Relaxed structures from a DFT study of these cases:
- an O vacancy with added S near the interface of amorphous HfO2 on amorphous In2O3
- an O vacancy near the interface of amorphous HfO2 on amorphous In2O3

They can include metastable forms and reference structures, such as a clean host or a free molecule. Learned potentials proposed many of the starting structures, and made any amorphous part.

A periodic cell (Hf40In52O158), relaxed in r2SCAN:
250
Lattice="11 0 0 0 11 0 0 0 26.2338" pbc="T T T"
Hf 7.708 8.1 0.223
Hf 5.671 5.396 0.338
O 9.52 7.14 0.278
O 5.791 9.421 0.292
O 10.938 4.527 0.382
In 1.808 5.605 0.472
O 3.94 6.338 0.487
O 0.995 0.82 0.586
In 9.782 0.205 0.675
O 7.674 0.875 0.754
O 2.656 3.621 1.002
O 2.711 9.654 1.114
In 4.195 8.224 1.279
In 5.676 0.3 1.416
In 0.671 2.873 1.44
O 3.724 1.233 1.604
O 6.568 7.064 1.597
O 8.642 9.363 1.646
In 10.754 8.27 1.848
O 9.822 1.946 1.98
O 1.547 7.147 2
In 7.849 2.856 2.056
O 5.565 4.567 2.143
In 2.057 0.13 2.46
O 6.039 1.974 2.66
In 4.155 3.044 2.68
O 0.894 4.654 2.877
O 0.207 10.077 3.047
O 8.131 4.688 3.179
O 1.243 1.884 3.335
O 4.315 7.455 3.314
O 5.623 10.175 3.29
In 7.537 9.266 3.36
In 6.279 6.072 3.471
In 10.085 5.33 3.595
In 2.363 6.388 3.715
O 10.008 7.432 3.679
In 10.162 1.438 4.056
O 8.148 2.035 4.123
O 3.429 4.515 4.121
O 7.147 7.648 4.501
O 2.661 10.549 4.526
In 6.287 0.961 4.63
O 4.246 2.03 4.648
In 1.531 3.551 4.621
In 4.262 9.049 4.789
O 10.349 3.437 4.906
In 0.788 9.555 5.016
O 7.951 10.507 4.954
O 2.288 7.998 5.172
In 8.031 3.771 5.312
O 6.232 5.149 5.429
O 1.188 5.575 5.464
In 8.949 7.547 5.601
O 9.146 5.529 5.66
O 10.637 0.395 5.776
In 4.681 3.742 5.813
In 3.149 0.894 6.155
O 6.562 2.524 6.216
O 5.077 10.767 6.153
O 1.728 2.546 6.434
O 10.485 8.78 6.457
O 4.687 7.999 6.596
In 10.717 4.719 6.825
In 8.924 10.341 6.788
In 2.461 6.688 6.875
O 3.984 5.231 7.173
O 7.844 8.355 7.22
In 5.803 6.34 7.273
O 4.108 2.403 7.497
In 0.241 1.529 7.597
O 9.735 3.041 7.686
O 1.852 10.936 7.655
In 5.733 9.47 7.839
In 5.95 1.539 7.954
O 1.378 5.048 8.116
O 7.364 10.973 8.134
O 9.702 5.854 8.374
O 1.693 7.713 8.454
O 10.05 10.962 8.535
In 2.846 3.701 8.572
O 7.096 5.217 8.569
In 0.515 9.385 8.574
O 4.676 0.012 9.024
In 8.217 7.244 9.023
O 6.001 7.741 9.009
O 1.459 2.186 9.381
In 9.029 3.999 9.44
In 0.456 6.342 9.535
O 10.063 8.237 9.62
In 2.687 0.43 9.654
O 6.494 2.34 9.776
In 8.482 0.186 10.06
O 4.036 4.404 10.067
In 6.056 4.397 10.223
O 1.455 9.978 10.443
O 9.401 2.043 10.614
O 10.687 4.654 10.562
O 6.636 10.045 10.838
In 5.496 0.838 10.987
O 7.945 7.451 11.13
In 5.715 8.042 11.116
In 0.428 2.794 11.186
O 3.663 7.461 11.206
O 7.918 4.375 11.283
O 3.548 1.233 11.411
O 0.762 7.018 11.51
O 5.795 5.93 11.682
In 9.86 8.232 11.726
O 1.99 4.206 11.949
In 3.723 5.454 11.946
In 2.098 8.611 11.873
O 9.153 10.26 11.857
O 6.96 1.156 12.388
In 8.354 2.7 12.473
In 7.676 6.016 12.707
O 0.924 1.492 12.839
In 0.288 5.404 12.829
O 10.265 3.623 13.014
In 2.962 2.474 13.082
O 4.624 3.711 13.091
In 7.28 10.219 13.148
O 5.9 8.641 13.173
O 0.265 9.027 13.246
O 9.564 6.797 13.317
In 10.422 10.92 13.398
O 3.203 9.12 13.544
O 9.242 1.516 14.042
O 3.979 6.11 14.131
O 7.246 3.463 14.204
O 1.604 3.844 14.449
O 3.636 1.099 14.593
O 6.735 6.026 14.563
O 8.829 9.38 14.559
Hf 0.117 2.582 14.676
O 0.808 6.394 14.671
Hf 4.574 8.112 14.707
Hf 5.454 4.314 14.799
In 2.267 10.483 14.782
O 6.874 0.322 15.108
Hf 10.501 7.977 15.063
O 0.481 0.487 15.22
Hf 2.457 5.506 15.515
Hf 7.938 2.16 15.639
O 9.666 3.561 15.71
O 1.235 8.818 15.668
O 6.275 8.448 15.8
O 3.655 3.883 15.952
O 3.892 9.767 16.041
Hf 4.925 0.633 16.157
O 9.232 6.491 16.227
O 5.913 2.589 16.266
O 3.395 7.194 16.33
Hf 7.178 6.815 16.448
Hf 8.065 10.017 16.43
O 9.119 0.767 16.611
O 0.874 2.414 16.687
O 5.736 5.362 16.715
O 10.02 9.269 16.841
Hf 9.392 4.707 17.299
Hf 0.076 0.73 17.428
O 1.762 5.058 17.367
Hf 2.279 8.516 17.351
O 8.033 3.199 17.518
O 6.264 10.714 17.46
O 3.65 1.152 17.613
Hf 2.585 3.115 17.631
O 7.836 8.345 17.767
O 1.508 10.384 17.879
Hf 6.243 3.972 18.006
O 0.682 7.471 18.111
O 7.668 5.601 18.256
O 4.41 3.404 18.566
O 10.619 4.44 18.791
Hf 9.914 8.594 18.784
O 8.502 10.345 18.824
O 1.496 1.634 18.998
O 10.062 1.551 19.058
Hf 6.581 9.668 19.102
O 3.184 9.023 19.173
Hf 1.222 5.807 19.348
Hf 2.925 0.137 19.356
O 5.845 7.831 19.367
O 2.132 3.869 19.626
O 3.165 6.231 19.584
O 9.07 7.172 19.903
O 4.968 10.711 19.899
Hf 0.238 2.903 20.133
O 6.141 4.444 20.089
Hf 7.15 6.383 20.203
O 10.516 9.871 20.231
Hf 8.94 0.569 20.437
Hf 4.092 3.652 20.524
Hf 4.03 7.66 20.489
O 7.208 1.774 20.613
O 0.522 7.383 20.635
O 3.675 1.681 20.791
O 7.181 10.222 21.061
O 0.287 4.876 21.186
O 1.942 10.717 21.215
O 8.43 5.108 21.292
O 9.579 2.458 21.37
Hf 5.613 0.757 21.522
O 5.477 6.623 21.483
Hf 0.848 9.066 21.705
Hf 7.452 3.467 21.842
Hf 9.913 6.496 21.822
O 1.089 2.43 21.994
O 3.187 4.685 21.991
O 7.793 7.566 21.994
O 2.795 8.052 22.033
O 5.374 2.83 22.159
O 9.327 0.083 22.387
O 10.014 8.487 22.625
O 4.264 10.905 22.74
Hf 2.465 1.029 22.813
Hf 8.043 9.52 22.88
Hf 1.317 4.405 23.006
O 6.452 4.764 23.207
O 0.674 6.433 23.186
Hf 10.223 1.748 23.305
Hf 6.447 6.791 23.354
O 6.794 0.301 23.555
O 8.206 2.784 23.556
Hf 4.437 4.364 23.621
O 6.139 8.82 23.627
O 0.807 0.566 23.841
O 2.987 2.785 23.815
O 1.154 9.011 23.807
O 9.246 6.237 23.892
O 4.525 6.413 23.914
O 10.76 3.614 24
Hf 2.61 7.283 23.982
O 2.484 5.189 24.52
Hf 5.013 10.276 24.542
Hf 10.463 7.834 24.671
O 8.57 8.965 24.787
O 3.122 0.394 24.866
O 3.51 8.868 24.951
O 9.34 1.112 25.058
Hf 7.398 1.729 25.105
In 9.364 4.676 25.284
O 6.886 6.543 25.376
O 4.967 3.828 25.512
Hf 1.737 10.077 25.535
O 5.452 1.083 25.604
O 1.263 7.334 25.594
In 3.51 2.207 25.877
O 7.75 3.636 26.224
O 10.849 9.474 26.227
